Relaxed structures: Pnma YF3(101) on Pnma BiF3(101)

1 cell of YF3(101) on 1 of BiF3(101), with [010] along [010]; the film is strained by +4.7% and +4.5% in the plane and −3.1% along its normal. The learned potential PET-MAD placed the film on the substrate, for up to three pairs of terminations. DFT then relaxed up to 6 Å on each side of the interface, with the rest of the substrate held and the rest of the film rigid, and the same atoms of each slab alone.

The interface (20 Bi, 132 F and 24 Y atoms), relaxed in r2SCAN+rVV10:
176
Lattice="7.1461 0 0 0 8.0665 0 0 0 53.76" pbc="T T F"
F 1.78 2.912 7.133
F 1.781 6.689 7.655
F 4.015 4.95 7.969
F 6.703 4.941 7.976
Bi 1.778 0.996 8.434
Bi 1.785 4.729 8.611
F 4.056 0.294 8.659
F 6.664 0.299 8.654
Bi 5.354 6.167 9.223
F 0.455 2.583 9.372
F 3.124 2.583 9.364
Bi 5.356 1.863 9.861
F 0.456 6.144 10.099
F 3.118 6.149 10.101
F 5.356 4.353 10.535
F 1.781 0.53 10.621
F 5.359 0.016 11.085
F 1.78 4.212 11.381
F 4.082 2.35 11.8
F 6.638 2.354 11.8
Bi 1.782 6.428 11.996
Bi 1.783 2.161 12.529
F 4.071 5.926 12.538
F 6.64 5.925 12.529
F 0.486 0.199 13.01
F 3.087 0.199 13.01
Bi 5.36 3.97 12.997
Bi 5.36 7.684 13.493
F 0.486 3.77 13.727
F 3.087 3.77 13.727
F 5.36 1.964 14.298
F 1.787 6.161 14.404
F 5.36 5.673 14.803
F 1.787 1.803 14.908
F 4.059 8.064 15.479
F 6.66 8.064 15.479
Bi 1.787 4.15 15.713
F 4.059 3.569 16.197
F 6.66 3.569 16.197
Bi 1.787 7.864 16.209
Bi 5.36 1.603 16.67
F 0.486 5.898 16.682
F 3.087 5.898 16.682
Bi 5.36 5.317 17.166
F 0.486 1.403 17.4
F 3.087 1.403 17.4
F 5.36 7.664 17.971
F 1.787 3.794 18.076
F 5.36 3.306 18.475
F 1.787 7.503 18.581
F 4.059 5.697 19.152
F 6.66 5.697 19.152
Bi 1.787 1.784 19.386
F 4.059 1.202 19.869
F 6.66 1.202 19.869
Bi 1.787 5.497 19.881
F 0.481 3.529 20.35
F 3.089 3.526 20.349
Bi 5.36 7.288 20.341
Bi 5.358 2.931 20.825
F 0.484 7.09 21.07
F 3.087 7.098 21.06
F 1.782 1.441 21.734
F 5.371 5.303 21.657
F 5.357 0.948 22.139
F 1.782 5.122 22.242
F 4.055 3.354 22.828
F 6.663 3.359 22.826
Bi 1.789 7.496 23.054
F 4.058 6.886 23.545
F 6.666 6.88 23.549
Bi 1.786 3.134 23.569
F 0.488 1.167 23.982
F 3.092 1.17 23.982
Bi 5.357 4.918 24.005
Bi 5.362 0.567 24.508
F 3.061 4.749 24.774
F 0.512 4.753 24.774
F 5.36 2.893 25.317
F 1.789 7.199 25.375
F 5.359 6.623 25.834
F 1.789 2.749 25.953
F 4.014 0.954 26.422
F 6.707 0.955 26.423
Y 1.787 5.082 26.649
Y 1.788 0.656 27.128
F 4.049 4.431 27.17
F 6.672 4.431 27.171
F 0.475 6.788 27.494
F 3.1 6.788 27.492
Y 5.361 2.476 27.591
Y 5.361 6.136 28.018
F 0.472 2.217 28.316
F 3.103 2.218 28.317
F 5.359 0.377 28.752
F 1.788 4.69 28.834
F 5.362 3.996 29.312
F 1.787 0.225 29.417
F 4.049 6.464 29.857
F 6.673 6.463 29.857
Y 1.788 2.539 30.137
Y 1.788 6.183 30.588
F 4.052 1.876 30.679
F 6.67 1.875 30.677
F 0.477 4.25 30.962
F 3.098 4.25 30.96
Y 5.361 7.996 31.05
Y 5.361 3.592 31.496
F 0.47 7.708 31.78
F 3.106 7.71 31.78
F 5.363 5.886 32.218
F 1.785 2.127 32.315
F 5.363 1.428 32.794
F 1.787 5.737 32.895
F 4.043 3.915 33.331
F 6.678 3.911 33.333
Y 1.788 8.033 33.612
Y 1.788 3.627 34.062
F 6.673 7.378 34.148
F 4.048 7.378 34.15
F 0.475 1.69 34.438
F 3.101 1.689 34.437
Y 5.362 5.438 34.523
Y 5.361 1.035 34.972
F 0.47 5.15 35.255
F 3.106 5.152 35.256
F 5.363 3.328 35.693
F 1.785 7.636 35.79
F 5.363 6.937 36.27
F 1.787 3.18 36.37
F 4.043 1.357 36.806
F 6.678 1.354 36.808
Y 1.788 5.476 37.088
Y 1.788 1.07 37.538
F 4.048 4.821 37.626
F 6.673 4.821 37.623
F 0.475 7.199 37.914
F 3.101 7.198 37.913
Y 5.362 2.88 37.998
Y 5.361 6.544 38.447
F 0.47 2.593 38.731
F 3.106 2.595 38.731
F 5.363 0.771 39.169
F 1.785 5.079 39.266
F 5.363 4.38 39.746
F 1.787 0.623 39.846
F 4.043 6.867 40.282
F 6.678 6.863 40.284
Y 1.788 2.919 40.563
Y 1.788 6.58 41.013
F 4.048 2.264 41.102
F 6.673 2.264 41.099
F 0.491 4.646 41.378
F 3.087 4.646 41.374
Y 5.361 0.298 41.477
Y 5.361 4.023 41.928
F 0.494 0.062 42.183
F 3.086 0.063 42.183
F 5.363 6.307 42.683
F 1.787 2.519 42.834
F 5.364 1.714 43.238
F 1.79 6.153 43.364
F 4.039 4.263 43.714
F 6.683 4.261 43.714
Y 1.79 0.471 44.001
Y 1.784 4.159 44.555
F 3.861 7.765 44.615
F 6.865 7.773 44.614
F 0.505 2.062 45.123
F 3.078 2.057 45.117
Y 5.357 5.644 45.144
Y 5.363 1.325 45.365
F 0.346 5.255 45.805
F 3.227 5.252 45.808
F 5.362 3.423 46.006
F 5.362 7.517 46.584

The slab of Pnma BiF3(101) alone (20 Bi and 60 F atoms), relaxed in r2SCAN+rVV10:
80
Lattice="7.1461 0 0 0 8.0665 0 0 0 32" pbc="T T F"
F 1.78 2.912 6.688
F 1.781 6.689 7.21
F 4.015 4.95 7.524
F 6.703 4.941 7.53
Bi 1.778 0.996 7.988
F 4.056 0.294 8.213
F 6.664 0.299 8.209
Bi 1.785 4.729 8.165
Bi 5.354 6.167 8.778
F 0.455 2.583 8.927
F 3.124 2.583 8.918
Bi 5.356 1.863 9.415
F 0.456 6.144 9.653
F 3.118 6.149 9.656
F 5.356 4.353 10.089
F 1.781 0.53 10.175
F 5.359 0.016 10.639
F 1.78 4.212 10.936
F 4.082 2.35 11.354
F 6.638 2.354 11.354
Bi 1.782 6.428 11.551
Bi 1.783 2.161 12.084
F 4.071 5.926 12.092
F 6.64 5.925 12.083
F 0.486 0.199 12.564
F 3.087 0.199 12.564
Bi 5.36 3.97 12.552
Bi 5.36 7.684 13.048
F 0.486 3.77 13.281
F 3.087 3.77 13.281
F 5.36 1.964 13.853
F 1.787 6.161 13.958
F 5.36 5.673 14.357
F 1.787 1.803 14.462
F 4.059 8.064 15.033
F 6.66 8.064 15.033
Bi 1.787 4.15 15.267
F 4.059 3.569 15.751
F 6.66 3.569 15.751
Bi 1.787 7.864 15.763
Bi 5.36 1.603 16.225
F 0.486 5.898 16.237
F 3.087 5.898 16.237
Bi 5.36 5.317 16.72
F 0.486 1.403 16.954
F 3.087 1.403 16.954
F 5.36 7.664 17.526
F 1.787 3.794 17.631
F 5.36 3.306 18.03
F 1.787 7.503 18.135
F 4.059 5.697 18.706
F 6.66 5.697 18.706
Bi 1.787 1.784 18.94
F 4.059 1.202 19.424
F 6.66 1.202 19.424
Bi 1.787 5.497 19.436
F 0.498 3.549 19.886
F 3.075 3.548 19.884
Bi 5.36 7.299 19.893
Bi 5.359 3.039 20.424
F 0.513 7.111 20.647
F 3.06 7.108 20.653
F 5.363 5.245 21.059
F 1.787 1.377 21.358
F 5.355 0.851 21.811
F 1.787 5.083 21.881
F 4.02 3.292 22.324
F 6.697 3.294 22.321
Bi 1.782 7.608 22.569
F 4.027 6.889 23.057
F 6.681 6.89 23.055
Bi 1.784 3.31 23.209
F 0.474 1.092 23.749
F 3.086 1.09 23.748
Bi 5.356 4.736 23.794
Bi 5.353 0.387 23.986
F 0.439 4.538 24.43
F 3.129 4.536 24.428
F 5.351 2.8 24.761
F 5.348 6.517 25.268

The strained slab of Pnma YF3(101) alone (72 F and 24 Y atoms), relaxed in r2SCAN+rVV10:
96
Lattice="7.1461 0 0 0 8.0665 0 0 0 34.56" pbc="T T F"
F 1.79 7.127 6.763
F 1.789 3.121 7.339
F 3.917 1.292 7.511
F 6.807 1.292 7.51
Y 1.79 5.229 7.944
Y 1.789 0.911 8.169
F 4.077 4.462 8.208
F 6.65 4.465 8.209
F 0.268 6.829 8.695
F 3.312 6.827 8.695
Y 5.362 2.384 8.762
Y 5.363 6.062 9.314
F 0.468 2.277 9.607
F 3.112 2.278 9.608
F 5.362 0.387 9.953
F 1.789 4.86 10.06
F 5.363 4.009 10.486
F 1.79 0.219 10.626
F 4.068 6.465 11.131
F 6.658 6.465 11.13
Y 1.789 2.492 11.389
Y 1.79 6.223 11.846
F 4.066 1.877 11.942
F 6.659 1.877 11.94
F 0.477 4.246 12.179
F 3.102 4.246 12.179
Y 5.363 8.02 12.291
Y 5.363 3.61 12.749
F 0.472 7.726 13.032
F 3.108 7.727 13.033
F 5.365 5.903 13.47
F 1.787 2.145 13.567
F 5.365 1.446 14.047
F 1.789 5.755 14.147
F 4.045 3.933 14.583
F 6.68 3.929 14.585
Y 1.79 8.051 14.864
Y 1.79 3.645 15.314
F 4.05 7.396 15.403
F 6.675 7.396 15.4
F 0.477 1.708 15.69
F 3.103 1.707 15.689
Y 5.364 5.455 15.775
Y 5.363 1.052 16.224
F 0.472 5.168 16.508
F 3.108 5.17 16.508
F 5.365 3.346 16.945
F 1.787 7.654 17.043
F 5.365 6.955 17.522
F 1.789 3.198 17.622
F 4.045 1.375 18.059
F 6.68 1.372 18.061
Y 1.79 5.494 18.34
Y 1.79 1.088 18.79
F 4.05 4.839 18.878
F 6.675 4.839 18.876
F 0.477 7.217 19.166
F 3.103 7.216 19.165
Y 5.364 2.898 19.251
Y 5.363 6.562 19.7
F 0.472 2.611 19.983
F 3.108 2.613 19.984
F 5.365 0.789 20.421
F 1.787 5.097 20.518
F 5.365 4.398 20.998
F 1.789 0.641 21.098
F 4.045 6.885 21.534
F 6.68 6.881 21.536
Y 1.79 2.937 21.816
Y 1.79 6.597 22.265
F 4.05 2.282 22.354
F 6.675 2.281 22.351
F 0.493 4.664 22.63
F 3.089 4.664 22.626
Y 5.363 0.316 22.729
Y 5.362 4.041 23.18
F 0.496 0.079 23.435
F 3.087 0.081 23.436
F 5.365 6.324 23.935
F 1.789 2.537 24.086
F 5.366 1.732 24.491
F 1.792 6.171 24.617
F 4.041 4.28 24.967
F 6.685 4.279 24.966
Y 1.791 0.489 25.253
Y 1.786 4.177 25.808
F 3.863 7.783 25.867
F 6.867 7.791 25.866
F 0.507 2.08 26.375
F 3.08 2.075 26.369
Y 5.359 5.662 26.396
Y 5.364 1.343 26.617
F 0.348 5.273 27.058
F 3.229 5.27 27.06
F 5.364 3.441 27.258
F 5.364 7.535 27.837
